Relaxed structures: Hf3As2S3

Films of Hf3As2S3 with (10-10) faces were cut to different thicknesses. Each has the bulk's composition, and bare surfaces. Indices refer to the conventional cell of the ordered crystal (P-62m). The in-plane lattice was held at the bulk's, and all atoms relaxed.

The (10-10) surface of Hf3As2S3 (P-62m), 6.2 Å film, relaxed in PBEsol:
8
Lattice="3.6228 0 0 0 7.1036 0 0 0 17.876" pbc="T T F"
Hf 1.811 2.072 6.713
As 0 0.128 6.979
S 1.811 4.391 7.153
S 1.811 1.835 8.938
Hf 1.811 6.293 8.938
S 1.811 4.391 10.723
As 0 0.128 10.897
Hf 1.811 2.072 11.163

The (10-10) surface of Hf3As2S3 (P-62m), 12.3 Å film, relaxed in PBEsol:
16
Lattice="3.6228 0 0 0 7.1036 0 0 0 24.0276" pbc="T T F"
As 0 0.148 6.774
Hf 1.811 2.047 6.908
S 1.811 4.405 7.039
Hf 1.811 6.299 8.71
S 1.811 1.735 9.165
S 1.811 4.433 10.366
As 0 0.046 10.912
Hf 1.811 2.197 11.561
Hf 1.811 5.749 12.467
As 0 3.598 13.115
S 1.811 0.881 13.662
S 1.811 5.287 14.863
Hf 1.811 2.747 15.317
S 1.811 0.853 16.989
Hf 1.811 5.599 17.12
As 0 3.7 17.253

The (10-10) surface of Hf3As2S3 (P-62m), 18.5 Å film, relaxed in PBEsol:
24
Lattice="3.6228 0 0 0 7.1036 0 0 0 30.1793" pbc="T T F"
As 0 0.144 6.755
Hf 1.811 2.045 6.868
S 1.811 4.4 7.063
Hf 1.811 6.303 8.734
S 1.811 1.728 9.128
S 1.811 4.463 10.413
As 0 0.014 10.935
Hf 1.811 2.194 11.492
Hf 1.811 5.697 12.609
As 0 3.585 13.054
S 1.811 0.874 13.575
Hf 1.811 2.82 15.09
S 1.811 5.321 15.09
S 1.811 0.874 16.605
As 0 3.585 17.125
Hf 1.811 5.697 17.57
Hf 1.811 2.194 18.687
As 0 0.014 19.245
S 1.811 4.463 19.767
S 1.811 1.728 21.051
Hf 1.811 6.303 21.445
S 1.811 4.4 23.116
Hf 1.811 2.045 23.312
As 0 0.144 23.424
